Relaxed structures: R-3m Sb(0001) on Fm-3m YH2(111)

3 cells of Sb(0001) on 4 of YH2(111), with [1-100] along [10-1]; the film is strained by −2.1% and −2.1% in the plane and +2.7% along its normal. The learned potential PET-MAD placed the film on the substrate, for up to three pairs of terminations. DFT then relaxed up to 6 Å on each side of the interface, with the rest of the substrate held and the rest of the film rigid, and the same atoms of each slab alone.

The interface (H32Sb24Y16), relaxed in r2SCAN+rVV10:
72
Lattice="7.342 0 0 -3.671 6.3584 0 0 0 40.32" pbc="T T F"
H -0.007 2.123 7.253
H 3.664 2.123 7.253
H -1.843 5.302 7.253
H 1.828 5.302 7.253
Y 1.827 3.175 8.183
Y 5.498 3.175 8.183
Y -0.009 6.354 8.183
Y 3.662 6.354 8.183
H 1.821 1.056 8.863
H 5.492 1.056 8.863
H -0.014 4.236 8.863
H 3.657 4.236 8.863
H 1.827 3.178 10.377
H 5.498 3.178 10.377
H -0.009 6.357 10.377
H 3.662 6.357 10.377
Y 1.827 1.057 11.15
Y 5.498 1.057 11.15
Y -0.009 4.236 11.15
Y 3.662 4.236 11.15
H -0.008 2.118 11.894
H 3.663 2.118 11.894
H -1.843 5.298 11.894
H 1.827 5.298 11.894
H 1.829 1.048 13.393
H 5.501 1.06 13.405
H -0.015 4.245 13.391
H 3.675 4.245 13.393
Y 0.012 2.133 14.103
Y 3.646 2.13 14.103
Y -1.839 5.298 14.133
Y 1.832 5.276 14.104
H 3.667 0.007 14.929
H 1.831 3.179 14.858
H 5.505 3.177 14.93
H 3.664 6.357 14.927
H 0.033 2.145 16.38
H 3.63 2.142 16.378
H -1.838 5.299 16.384
H 1.835 5.26 16.379
H 5.504 1.063 16.477
Y 1.833 3.184 17.076
Y 0.002 0.011 17.154
Y 5.493 3.178 17.158
Y 0.003 6.353 17.159
H 1.836 1.073 17.66
H -0.001 4.233 17.674
H 3.661 4.241 17.667
Sb 5.513 1.07 19.543
Sb -1.844 5.347 19.999
Sb 1.851 3.214 20.131
Sb 0.575 1.093 21.543
Sb 4.347 3.183 21.519
Sb 0.636 5.416 21.48
Sb 3.031 1.119 23.751
Sb -0.569 3.253 23.768
Sb 3.093 5.306 23.755
Sb 5.528 1.114 25.339
Sb 1.857 3.234 25.339
Sb -1.814 5.353 25.339
Sb 0.633 1.113 27.659
Sb 4.304 3.233 27.659
Sb 0.633 5.352 27.659
Sb 3.078 1.112 29.2
Sb -0.593 3.232 29.2
Sb 3.078 5.351 29.2
Sb 5.53 1.115 31.597
Sb 1.859 3.234 31.597
Sb -1.812 5.354 31.597
Sb 0.633 1.112 33.144
Sb 4.304 3.231 33.144
Sb 0.633 5.351 33.144

The strained slab of R-3m Sb(0001) alone (Sb24), relaxed in r2SCAN+rVV10:
24
Lattice="7.342 0 0 -3.671 6.3584 0 0 0 26.88" pbc="T T F"
Sb 5.519 1.118 6.808
Sb 1.847 3.236 6.808
Sb -1.822 5.354 6.806
Sb 0.626 1.117 8.35
Sb 4.295 3.239 8.35
Sb 0.626 5.356 8.35
Sb 3.073 1.114 10.734
Sb -0.599 3.234 10.734
Sb 3.074 5.354 10.735
Sb 5.521 1.117 12.269
Sb 1.85 3.236 12.269
Sb -1.821 5.356 12.269
Sb 0.625 1.116 14.589
Sb 4.296 3.235 14.589
Sb 0.625 5.355 14.589
Sb 3.07 1.115 16.13
Sb -0.601 3.234 16.13
Sb 3.07 5.354 16.13
Sb 5.523 1.117 18.527
Sb 1.852 3.237 18.527
Sb -1.819 5.356 18.527
Sb 0.625 1.114 20.074
Sb 4.296 3.234 20.074
Sb 0.625 5.353 20.074
